Relaxed crystal structures

Rb2CdGeTe4 (I-42m), relaxed in HSE06:
{"group": "I-42m", "cell": {"a": 8.936, "c": 7.364}, "sites": [["Rb", "4c", 0, 0.5, 0], ["Cd", "2b", 0, 0, 0.5], ["Ge", "2a", 0, 0, 0], ["Te", "8i", 0.1606, 0.1606, 0.2224]]}

Cs2CdSnTe4 (C2/c), relaxed in HSE06:
{"group": "C2/c", "cell": {"a": 12.765, "b": 12.565, "c": 18.266, "beta": 101.19}, "sites": [["Cs", "8f", 0.4636, 0.1838, 0.1046], ["Cs", "8f", 0.2169, 0.0518, 0.6137], ["Cd", "8f", 0.4001, 0.182, 0.8271], ["Sn", "8f", 0.1459, 0.066, 0.3423], ["Te", "4e", 0, 0.9332, 0.25], ["Te", "4e", 0, 0.4623, 0.25], ["Te", "8f", 0.2299, 0.4137, 0.0744], ["Te", "8f", 0.26, 0.1879, 0.2623], ["Te", "8f", 0.4653, 0.3222, 0.5693]]}

KCd3InTe5 (P213), relaxed in HSE06:
{"group": "P2_13", "cell": {"a": 11.924}, "sites": [["K", "4a", 0.3961, 0.3961, 0.3961], ["Cd", "12b", 0.0089, 0.9308, 0.2516], ["In", "4a", 0.205, 0.205, 0.205], ["Te", "4a", 0.0658, 0.0658, 0.0658], ["Te", "4a", 0.697, 0.697, 0.697], ["Te", "12b", 0.1423, 0.1935, 0.4297]]}

BaCdTe2 (C2/c), relaxed in HSE06:
{"group": "C2/c", "cell": {"a": 12.544, "b": 12.594, "c": 16.283, "beta": 104.91}, "sites": [["Ba", "8f", 0.4356, 0.2272, 0.1163], ["Ba", "8f", 0.197, 0.024, 0.6318], ["Cd", "8f", 0.405, 0.1708, 0.8486], ["Cd", "8f", 0.1598, 0.084, 0.359], ["Te", "4e", 0, 0.9478, 0.25], ["Te", "4e", 0, 0.4699, 0.25], ["Te", "8f", 0.2144, 0.4228, 0.0408], ["Te", "8f", 0.2725, 0.2139, 0.2694], ["Te", "8f", 0.4761, 0.3332, 0.545]]}

CsBaCdGaTe4 (C2/c), relaxed in HSE06:
{"group": "C2/c", "cell": {"a": 12.568, "b": 12.136, "c": 16.924, "beta": 103.62}, "sites": [["Ba", "8f", 0.4539, 0.2099, 0.1069], ["Cs", "8f", 0.2055, 0.033, 0.6159], ["Cd", "8f", 0.3941, 0.1765, 0.8236], ["Ga", "8f", 0.1488, 0.0684, 0.3516], ["Te", "4e", 0, 0.9432, 0.25], ["Te", "4e", 0, 0.4836, 0.25], ["Te", "8f", 0.2341, 0.4043, 0.067], ["Te", "8f", 0.2682, 0.1912, 0.2798], ["Te", "8f", 0.4576, 0.3106, 0.5637]]}

CsKCdSiTe4 (C2/c), relaxed in HSE06:
{"group": "C2/c", "cell": {"a": 12.592, "b": 11.665, "c": 17.942, "beta": 103.66}, "sites": [["K", "8f", 0.4736, 0.1927, 0.0997], ["Cs", "8f", 0.2154, 0.0357, 0.6104], ["Cd", "8f", 0.3946, 0.1751, 0.8198], ["Si", "8f", 0.1381, 0.063, 0.3446], ["Te", "4e", 0, 0.9398, 0.25], ["Te", "4e", 0, 0.4867, 0.25], ["Te", "8f", 0.2485, 0.403, 0.0818], ["Te", "8f", 0.2556, 0.1789, 0.2806], ["Te", "8f", 0.4583, 0.3224, 0.5733]]}

RbCdAlTe3 (C2/c), relaxed in HSE06:
{"group": "C2/c", "cell": {"a": 12.345, "b": 12.346, "c": 23.752, "beta": 97.49}, "sites": [["Rb", "8f", 0.5808, 0.1891, 0.0763], ["Rb", "8f", 0.8334, 0.9367, 0.0768], ["Cd", "4e", 0, 0.0679, 0.25], ["Cd", "4e", 0, 0.5567, 0.25], ["Cd", "8f", 0.7557, 0.3123, 0.2503], ["Al", "8f", 0.9664, 0.3123, 0.1171], ["Al", "8f", 0.2172, 0.062, 0.1192], ["Te", "8f", 0.8241, 0.4375, 0.0527], ["Te", "8f", 0.0758, 0.1859, 0.053], ["Te", "8f", 0.851, 0.1831, 0.1727], ["Te", "8f", 0.1098, 0.442, 0.1723], ["Te", "8f", 0.1029, 0.9335, 0.176], ["Te", "8f", 0.3602, 0.1908, 0.1756]]}

KCdAlTe3 (C2/c), relaxed in r2SCAN:
{"group": "C2/c", "cell": {"a": 12.291, "b": 12.291, "c": 22.982, "beta": 97.65}, "sites": [["K", "8f", 0.582, 0.1899, 0.0795], ["K", "8f", 0.8348, 0.9372, 0.0801], ["Cd", "4e", 0, 0.0686, 0.25], ["Cd", "4e", 0, 0.557, 0.25], ["Cd", "8f", 0.7559, 0.3128, 0.2505], ["Al", "8f", 0.965, 0.3127, 0.1115], ["Al", "8f", 0.216, 0.0623, 0.1137], ["Te", "8f", 0.8222, 0.4377, 0.0447], ["Te", "8f", 0.0739, 0.1861, 0.0452], ["Te", "8f", 0.8497, 0.1829, 0.1698], ["Te", "8f", 0.1096, 0.443, 0.1691], ["Te", "8f", 0.1018, 0.9333, 0.1731], ["Te", "8f", 0.3601, 0.1918, 0.1725]]}

CsRbCd2Al2Te6 (C2/c), relaxed in r2SCAN:
{"group": "C2/c", "cell": {"a": 12.369, "b": 12.364, "c": 24.116, "beta": 97.37}, "sites": [["Rb", "8f", 0.5839, 0.1923, 0.076], ["Cs", "8f", 0.8339, 0.9373, 0.0751], ["Cd", "4e", 0, 0.0675, 0.25], ["Cd", "4e", 0, 0.5568, 0.25], ["Cd", "8f", 0.7563, 0.3135, 0.2527], ["Al", "8f", 0.9652, 0.3119, 0.1199], ["Al", "8f", 0.217, 0.0607, 0.121], ["Te", "8f", 0.8226, 0.4339, 0.0551], ["Te", "8f", 0.0738, 0.1854, 0.0562], ["Te", "8f", 0.8499, 0.1841, 0.1756], ["Te", "8f", 0.1083, 0.4439, 0.1726], ["Te", "8f", 0.1043, 0.9322, 0.1781], ["Te", "8f", 0.361, 0.1895, 0.1759]]}

Cs2Cd2InAlTe6 (C2/c), relaxed in r2SCAN:
{"group": "C2/c", "cell": {"a": 12.561, "b": 12.561, "c": 24.596, "beta": 97.32}, "sites": [["Cs", "8f", 0.5795, 0.1902, 0.0735], ["Cs", "8f", 0.8346, 0.936, 0.0774], ["Cd", "4e", 0, 0.0644, 0.25], ["Cd", "4e", 0, 0.5609, 0.25], ["Cd", "8f", 0.752, 0.3127, 0.251], ["In", "8f", 0.9674, 0.3124, 0.1225], ["Al", "8f", 0.2181, 0.0618, 0.123], ["Te", "8f", 0.8187, 0.4431, 0.0557], ["Te", "8f", 0.0822, 0.1799, 0.0566], ["Te", "8f", 0.8453, 0.1767, 0.1793], ["Te", "8f", 0.1177, 0.4494, 0.1783], ["Te", "8f", 0.1048, 0.9342, 0.1782], ["Te", "8f", 0.3599, 0.1895, 0.1773]]}

Cs2Cd2InAlTe6 (C2/c), relaxed in HSE06:
{"group": "C2/c", "cell": {"a": 12.571, "b": 12.57, "c": 24.634, "beta": 97.38}, "sites": [["Cs", "8f", 0.5795, 0.1899, 0.0736], ["Cs", "8f", 0.8343, 0.9358, 0.0771], ["Cd", "4e", 0, 0.0641, 0.25], ["Cd", "4e", 0, 0.5603, 0.25], ["Cd", "8f", 0.7521, 0.3122, 0.2509], ["In", "8f", 0.9672, 0.3118, 0.1227], ["Al", "8f", 0.218, 0.0614, 0.1235], ["Te", "8f", 0.8187, 0.4429, 0.0565], ["Te", "8f", 0.0823, 0.1795, 0.0573], ["Te", "8f", 0.8456, 0.1766, 0.1793], ["Te", "8f", 0.1172, 0.4484, 0.1783], ["Te", "8f", 0.1051, 0.9342, 0.1784], ["Te", "8f", 0.3595, 0.1888, 0.1776]]}

Cs2Cd2InAlTe6 (C2), relaxed in HSE06:
{"group": "C2", "cell": {"a": 12.566, "b": 12.566, "c": 24.65, "beta": 97.31}, "sites": [["Cs", "4c", 0.5805, 0.189, 0.8214], ["Cs", "4c", 0.8313, 0.9383, 0.822], ["Cs", "4c", 0.4191, 0.8115, 0.6703], ["Cs", "4c", 0.1659, 0.0647, 0.6703], ["Cd", "2a", 0, 0.0649, 0], ["Cd", "2a", 0, 0.5616, 0], ["Cd", "4c", 0.7518, 0.3132, 0.0004], ["Cd", "2b", 0, 0.9313, 0.5], ["Cd", "2b", 0, 0.4449, 0.5], ["Cd", "4c", 0.2432, 0.6881, 0.5], ["In", "4c", 0.9671, 0.313, 0.8709], ["In", "4c", 0.2176, 0.0626, 0.8712], ["Al", "4c", 0.0317, 0.688, 0.6271], ["Al", "4c", 0.781, 0.9381, 0.6244], ["Te", "4c", 0.8243, 0.4374, 0.8002], ["Te", "4c", 0.0743, 0.1874, 0.8007], ["Te", "4c", 0.8466, 0.178, 0.9289], ["Te", "4c", 0.1168, 0.4484, 0.9284], ["Te", "4c", 0.0971, 0.9277, 0.9287], ["Te", "4c", 0.3672, 0.1979, 0.9283], ["Te", "4c", 0.1728, 0.5618, 0.6879], ["Te", "4c", 0.9207, 0.814, 0.6879], ["Te", "4c", 0.1457, 0.8154, 0.5737], ["Te", "4c", 0.8911, 0.5607, 0.5737], ["Te", "4c", 0.8936, 0.0644, 0.5694], ["Te", "4c", 0.641, 0.8117, 0.5694]]}
